Relaxed structures: Fm-3m Ag(111) on Fm-3m Au(111)

1 cell of Ag(111) on 1 of Au(111), with [01-1] along [10-1]; the film is strained by +0.7% and +0.7% in the plane and −0.4% along its normal. The learned potential PET-MAD placed the film on the substrate, for up to three pairs of terminations. DFT then relaxed up to 6 Å on each side of the interface, with the rest of the substrate held and the rest of the film rigid, and the same atoms of each slab alone.

The interface (Ag5Au5), relaxed in r2SCAN+rVV10:
10
Lattice="2.9074 0 0 -1.4537 2.5178 0 0 0 34.56" pbc="T T F"
Au 0.001 1.676 6.634
Au 1.454 2.514 9.062
Au 1.454 0.839 11.433
Au 0.001 1.68 13.797
Au -1.446 2.517 16.183
Ag 1.457 0.837 18.535
Ag -0.007 1.678 20.866
Ag 1.451 2.512 23.201
Ag 1.454 0.833 25.539
Ag -0.001 1.673 27.885

The strained slab of Fm-3m Ag(111) alone (Ag5), relaxed in r2SCAN+rVV10:
5
Lattice="2.9074 0 0 -1.4537 2.5178 0 0 0 22.4" pbc="T T F"
Ag 1.423 0.855 6.518
Ag -0.031 1.688 8.863
Ag 2.877 0.007 11.198
Ag 1.427 0.845 13.536
Ag -0.029 1.686 15.882
